Relaxed structures from a DFT study of Cu substituting for Al at the coincidence interface of Al-terminated θ-CuAl2(001) with Ti(0001)

They can include metastable forms and reference structures, such as a clean host or a free molecule. Learned potentials proposed many of the starting structures, and made any amorphous part.

A slab (Al59Cu31Ti60, net moment 6.6 μB), relaxed in r2SCAN with the first 33 atoms held:
150
Lattice="6.0007 6.0007 0 -12.0015 6.0007 0 0 0 32.61" pbc="T T F"
Ti -7.492 8.605 13.248
Ti 0.922 6.165 13.272
Ti -0.301 1.353 13.446
Ti -3.84 4.972 13.382
Ti 3.599 5.186 13.503
Ti -0.138 8.637 13.491
Ti -2.746 9.723 13.536
Ti -0.957 4.064 13.693
Ti -9.323 6.45 13.74
Ti -4.796 7.582 13.754
Ti 1.766 3.114 14.02
Ti -6.548 5.341 14.112
Ti -2.065 6.854 14.126
Ti -3.009 1.9 14.181
Ti -5.499 10.45 14.173
Cu -2.578 4.207 15.581
Cu 0.561 7.338 15.555
Cu -8.02 9.751 15.587
Al -4.906 3.702 15.719
Cu -11.01 6.674 15.705
Al -6.831 7.6 15.739
Al 1.985 5.353 15.826
Al -0.518 2.738 15.978
Al -9.131 5.097 15.972
Al 4.624 6.164 15.962
Al -4.099 6.186 16.127
Cu -3.94 8.69 16.074
Al -1.425 8.85 16.081
Al -0.828 5.589 16.41
Cu -6.556 5.29 16.787
Al -9.556 8.259 16.788
Al -5.887 10.033 16.922
Al -3.26 1.994 16.977
Ti -2.143 5.587 6.491
Ti -7.031 4.199 6.625
Ti 2.476 6.781 6.65
Ti 1.3 1.797 6.703
Ti 0.707 4.71 6.693
Ti 5.41 5.874 6.683
Ti -7.88 7.081 6.693
Ti -3.022 8.303 6.705
Ti -5.911 8.977 6.739
Ti -3.98 3.6 6.794
Ti -1.339 2.504 7.038
Ti -9.727 4.931 7.022
Ti 3.449 3.721 7.109
Ti -0.161 7.316 7.092
Ti -4.885 6.176 7.162
Ti -5.76 3.295 8.895
Ti -1.038 4.471 8.86
Ti 3.782 5.666 8.859
Ti -6.853 5.792 8.936
Ti -3.252 2.194 9.023
Ti 1.501 3.342 8.953
Ti -9.43 6.828 8.952
Ti -2.107 6.993 8.962
Ti -4.586 8.095 9.001
Ti -5.667 10.606 8.951
Ti 1.139 6.019 9.184
Ti -2.453 9.677 9.19
Ti -0.114 1.258 9.264
Ti -7.254 8.43 9.251
Ti -3.657 4.855 9.354
Ti 3.293 3.897 11.037
Ti -0.283 7.497 10.978
Ti -1.501 2.715 11.234
Ti -9.887 5.05 11.231
Ti -5.096 6.324 11.205
Ti -6.714 4.166 11.437
Ti 2.921 6.585 11.38
Ti 0.682 4.22 11.471
Ti -1.816 5.381 11.461
Ti -7.739 6.628 11.469
Ti -10.269 7.713 11.487
Ti -5.463 8.986 11.488
Ti -6.55 11.444 11.508
Ti -4.184 3.03 11.553
Ti -2.934 7.879 11.586
Cu 3.394 4.495 17.819
Cu -5.543 7.431 17.825
Cu 0.27 1.406 17.886
Cu -2.722 4.46 17.9
Cu 0.332 7.378 17.906
Cu -2.45 10.141 17.987
Al -9.602 6.315 18.87
Al -7.69 8.326 18.951
Al -1.653 2.413 19.127
Al -4.71 3.425 19.11
Al 1.294 3.482 19.056
Al -3.666 6.423 19.105
Al -4.553 9.364 19.115
Al -6.603 5.397 19.23
Al -0.642 5.378 19.168
Al 2.394 6.42 19.158
Al -1.68 8.24 19.238
Al -6.55 11.343 19.163
Cu 3.378 4.379 20.232
Cu 0.391 1.392 20.251
Cu -8.646 4.408 20.338
Cu -2.673 4.403 20.286
Cu -5.67 7.446 20.281
Cu 0.375 7.398 20.325
Al -9.61 8.384 21.445
Al -3.599 2.355 21.493
Al -6.606 3.442 21.549
Al -0.593 3.468 21.472
Al -10.671 5.364 21.48
Al -4.715 5.377 21.487
Al 1.304 5.359 21.501
Al 4.318 6.45 21.464
Al -7.717 6.475 21.512
Al -1.692 6.459 21.523
Al -6.609 9.46 21.468
Al -3.607 8.363 21.554
Cu 0.358 1.407 22.644
Cu -8.642 4.415 22.733
Cu -2.647 4.41 22.66
Cu 3.355 4.428 22.657
Cu -5.662 7.436 22.693
Cu 0.354 7.416 22.742
Al -1.704 2.339 23.808
Al 1.301 3.464 23.82
Al -3.6 6.472 23.816
Al -6.561 11.328 23.812
Al -4.685 3.489 23.852
Al -6.585 5.389 23.858
Al -0.609 5.382 23.874
Al -9.604 6.457 23.854
Al 2.4 6.455 23.865
Al -7.721 8.381 23.85
Al -1.673 8.395 23.979
Al -4.632 9.426 23.974
Cu 0.353 1.397 25.091
Cu -2.636 4.395 25.088
Cu 3.34 4.415 25.129
Cu -5.726 7.422 25.136
Cu -8.592 4.406 25.218
Cu 0.36 7.456 25.227
Cu -3.48 8.097 25.841
Al -3.507 2.326 26.085
Al -0.594 3.444 26.072
Al -6.31 3.765 26.102
Al 1.232 5.295 26.086
Al -7.782 6.527 26.118
Al 4.313 6.458 26.081
Al -9.627 8.368 26.112
Al -6.569 9.533 26.099
Al -4.701 11.343 26.119
Al -1.726 6.443 26.164
Al -4.433 5.661 26.295

A slab (Al59Cu31Ti60, net moment 6.5 μB), relaxed in r2SCAN with the first 33 atoms held:
150
Lattice="6.0007 6.0007 0 -12.0015 6.0007 0 0 0 32.61" pbc="T T F"
Ti -7.492 8.605 13.248
Ti 0.922 6.165 13.272
Ti -0.301 1.353 13.446
Ti -3.84 4.972 13.382
Ti 3.599 5.186 13.503
Ti -0.138 8.637 13.491
Ti -2.746 9.723 13.536
Ti -0.957 4.064 13.693
Ti -9.323 6.45 13.74
Ti -4.796 7.582 13.754
Ti 1.766 3.114 14.02
Ti -6.548 5.341 14.112
Ti -2.065 6.854 14.126
Ti -3.009 1.9 14.181
Ti -5.499 10.45 14.173
Cu -2.578 4.207 15.581
Cu 0.561 7.338 15.555
Cu -8.02 9.751 15.587
Al -4.906 3.702 15.719
Cu -11.01 6.674 15.705
Al -6.831 7.6 15.739
Al 1.985 5.353 15.826
Al -0.518 2.738 15.978
Al -9.131 5.097 15.972
Al 4.624 6.164 15.962
Al -4.099 6.186 16.127
Cu -3.94 8.69 16.074
Al -1.425 8.85 16.081
Al -0.828 5.589 16.41
Cu -6.556 5.29 16.787
Al -9.556 8.259 16.788
Al -5.887 10.033 16.922
Al -3.26 1.994 16.977
Ti -2.149 5.583 6.498
Ti -7.035 4.196 6.624
Ti 2.476 6.78 6.649
Ti 1.298 1.8 6.702
Ti 0.706 4.709 6.694
Ti 5.41 5.876 6.682
Ti -7.883 7.081 6.691
Ti -3.024 8.299 6.705
Ti -5.912 8.975 6.738
Ti -3.987 3.597 6.79
Ti -1.342 2.506 7.039
Ti -9.729 4.928 7.022
Ti 3.45 3.721 7.109
Ti -0.163 7.313 7.094
Ti -4.89 6.174 7.161
Ti -5.763 3.295 8.896
Ti -1.036 4.471 8.864
Ti 3.782 5.667 8.859
Ti -6.857 5.791 8.935
Ti -5.67 10.605 8.95
Ti -3.253 2.195 9.022
Ti 1.502 3.341 8.954
Ti -9.432 6.827 8.951
Ti -2.108 6.993 8.965
Ti -4.588 8.093 8.999
Ti 1.14 6.019 9.184
Ti -2.456 9.676 9.191
Ti -0.115 1.258 9.264
Ti -3.657 4.854 9.349
Ti -7.256 8.428 9.251
Ti 3.293 3.898 11.037
Ti -0.283 7.497 10.978
Ti -1.501 2.715 11.233
Ti -9.888 5.05 11.231
Ti -5.096 6.323 11.203
Ti -6.715 4.165 11.437
Ti 2.921 6.586 11.381
Ti 0.681 4.22 11.47
Ti -1.818 5.38 11.46
Ti -7.74 6.627 11.469
Ti -10.268 7.713 11.486
Ti -5.463 8.985 11.487
Ti -6.549 11.444 11.508
Ti -4.184 3.031 11.552
Ti -2.935 7.878 11.587
Cu 3.395 4.483 17.826
Cu -5.547 7.425 17.828
Cu 0.263 1.407 17.889
Cu -2.736 4.467 17.902
Cu 0.343 7.358 17.901
Cu -2.45 10.135 17.979
Al -9.614 6.306 18.858
Al -7.696 8.315 18.969
Al -1.655 2.424 19.128
Al -4.713 3.422 19.101
Al 1.295 3.471 19.071
Al -3.665 6.427 19.119
Al -4.557 9.355 19.109
Al -6.603 5.398 19.231
Al -0.651 5.368 19.163
Al 2.401 6.408 19.158
Al -1.676 8.229 19.212
Al -6.551 11.333 19.168
Cu 3.378 4.369 20.248
Cu 0.384 1.387 20.254
Cu -8.65 4.41 20.315
Cu -2.679 4.399 20.293
Cu -5.675 7.443 20.294
Cu 0.379 7.389 20.306
Al -3.595 2.359 21.492
Al 2.378 2.384 21.474
Al -6.592 3.445 21.505
Al -0.607 3.466 21.485
Al 1.309 5.334 21.504
Al -10.681 5.364 21.468
Al -4.718 5.384 21.497
Al -1.69 6.446 21.505
Al 4.31 6.44 21.471
Al -7.719 6.481 21.521
Al -3.61 8.341 21.526
Al -6.621 9.44 21.499
Cu 0.34 1.417 22.648
Cu -8.641 4.396 22.682
Cu -2.667 4.426 22.683
Cu 3.359 4.413 22.689
Cu -5.663 7.424 22.726
Cu 0.364 7.4 22.7
Al -1.726 2.355 23.824
Al -0.569 5.322 23.843
Al -9.604 6.467 23.803
Al -6.586 11.365 23.819
Al 1.369 3.411 23.925
Al -4.724 3.471 23.851
Al -6.621 5.398 23.885
Al 2.398 6.429 23.869
Al -3.61 6.474 23.87
Al -1.693 8.342 23.858
Al -7.688 8.398 23.946
Al -4.685 9.489 23.86
Cu 0.283 1.398 25.078
Cu -8.638 4.393 25.12
Cu -2.672 4.412 25.128
Cu 3.404 4.402 25.192
Cu 0.359 7.382 25.151
Cu -5.657 7.471 25.217
Cu -9.507 8.12 25.821
Al -3.573 2.329 26.087
Al -6.573 3.468 26.099
Al -0.602 3.462 26.089
Al -4.765 5.339 26.099
Al 1.271 5.26 26.102
Al -1.711 6.453 26.104
Al 4.267 6.493 26.105
Al -3.529 8.326 26.11
Al -6.336 9.763 26.091
Al -7.753 6.481 26.152
Al -10.455 5.655 26.28

A slab (Al59Cu31Ti60, net moment 16.7 μB), relaxed in r2SCAN with the first 33 atoms held:
150
Lattice="6.0007 6.0007 0 -12.0015 6.0007 0 0 0 32.61" pbc="T T F"
Ti -7.492 8.605 13.248
Ti 0.922 6.165 13.272
Ti -0.301 1.353 13.446
Ti -3.84 4.972 13.382
Ti 3.599 5.186 13.503
Ti -0.138 8.637 13.491
Ti -2.746 9.723 13.536
Ti -0.957 4.064 13.693
Ti -9.323 6.45 13.74
Ti -4.796 7.582 13.754
Ti 1.766 3.114 14.02
Ti -6.548 5.341 14.112
Ti -2.065 6.854 14.126
Ti -3.009 1.9 14.181
Ti -5.499 10.45 14.173
Cu -2.578 4.207 15.581
Cu 0.561 7.338 15.555
Cu -8.02 9.751 15.587
Al -4.906 3.702 15.719
Cu -11.01 6.674 15.705
Al -6.831 7.6 15.739
Al 1.985 5.353 15.826
Al -0.518 2.738 15.978
Al -9.131 5.097 15.972
Al 4.624 6.164 15.962
Al -4.099 6.186 16.127
Cu -3.94 8.69 16.074
Al -1.425 8.85 16.081
Al -0.828 5.589 16.41
Cu -6.556 5.29 16.787
Al -9.556 8.259 16.788
Al -5.887 10.033 16.922
Al -3.26 1.994 16.977
Cu -5.726 6.704 5.091
Ti -7.018 4.345 6.594
Ti 1.308 1.776 6.691
Ti -4.193 3.533 6.714
Ti 0.601 4.663 6.68
Ti -2.308 5.441 6.69
Ti 5.421 5.862 6.691
Ti 2.504 6.628 6.655
Ti -7.784 7.074 6.713
Ti -3.033 8.257 6.708
Ti -5.854 8.943 6.688
Ti -1.364 2.526 6.972
Ti 3.475 3.709 7.01
Ti -9.726 4.916 6.994
Ti -0.188 7.349 7.054
Ti -4.907 6.143 7.221
Ti -3.271 2.191 8.938
Ti -5.823 3.298 8.89
Ti 1.547 3.364 8.901
Ti -1.027 4.426 8.91
Ti 3.788 5.643 8.866
Ti -9.436 6.825 8.928
Ti -5.645 10.616 8.933
Ti -6.88 5.8 9.008
Ti -2.114 6.972 8.973
Ti -4.606 8.087 9.017
Ti -0.128 1.292 9.207
Ti 1.115 6.033 9.151
Ti -7.269 8.459 9.248
Ti -2.489 9.669 9.197
Ti -3.665 4.82 9.361
Ti -0.294 7.485 10.982
Ti 3.281 3.897 11.065
Ti -1.524 2.689 11.247
Ti -9.888 5.057 11.247
Ti -5.1 6.319 11.211
Ti -6.732 4.162 11.443
Ti 0.666 4.224 11.446
Ti 2.899 6.579 11.358
Ti 1.711 1.717 11.467
Ti -4.197 3.022 11.527
Ti -1.824 5.369 11.474
Ti 5.444 5.463 11.486
Ti -7.75 6.646 11.475
Ti -5.473 8.991 11.478
Ti -2.942 7.873 11.592
Cu 3.398 4.487 17.826
Cu -5.544 7.425 17.822
Cu 0.267 1.406 17.895
Cu -2.721 4.455 17.902
Cu 0.33 7.377 17.901
Cu -2.45 10.136 17.979
Al -9.608 6.31 18.864
Al -7.696 8.317 18.962
Al -1.653 2.413 19.14
Al -4.708 3.423 19.112
Al 1.294 3.472 19.07
Al -3.663 6.419 19.104
Al -4.553 9.357 19.112
Al -6.61 5.396 19.227
Al -0.645 5.376 19.167
Al 2.391 6.409 19.154
Al -1.681 8.238 19.238
Al -6.55 11.34 19.17
Cu 3.378 4.378 20.245
Cu 0.388 1.388 20.266
Cu -8.653 4.409 20.323
Cu -2.67 4.402 20.296
Cu -5.67 7.442 20.278
Cu 0.379 7.392 20.312
Al -3.595 2.36 21.491
Al -6.601 3.446 21.525
Al -0.602 3.464 21.497
Al 1.304 5.349 21.51
Al -10.676 5.367 21.488
Al -4.705 5.386 21.487
Al -7.721 6.477 21.497
Al -1.692 6.456 21.522
Al 4.314 6.45 21.481
Al -3.596 8.341 21.542
Al -9.614 8.379 21.461
Al -6.607 9.449 21.48
Cu 0.354 1.409 22.668
Cu -8.647 4.411 22.711
Cu -2.659 4.421 22.688
Cu 3.357 4.417 22.671
Cu -5.657 7.419 22.695
Cu 0.363 7.415 22.722
Al -1.703 2.342 23.834
Al -4.703 3.495 23.835
Al -6.584 5.38 23.829
Al 1.32 3.445 23.854
Al -0.594 5.361 23.855
Al -9.6 6.456 23.863
Al 2.396 6.453 23.871
Al -7.714 8.369 23.855
Al -1.695 8.361 23.906
Al -4.705 9.465 23.862
Al -6.607 11.366 23.85
Al -3.654 6.424 23.956
Cu 0.338 1.406 25.14
Cu -2.648 4.394 25.106
Cu -5.676 7.42 25.136
Cu -8.643 4.383 25.169
Cu 3.346 4.397 25.162
Cu 0.332 7.438 25.187
Al -6.368 3.727 26.031
Al -3.576 2.364 26.109
Al -0.604 3.495 26.099
Al 1.252 5.328 26.11
Al -7.698 6.453 26.138
Al -1.743 6.454 26.127
Al 4.236 6.501 26.085
Al -9.559 8.284 26.1
Al -3.581 8.294 26.117
Al -6.555 9.487 26.115
Al -4.713 11.335 26.119
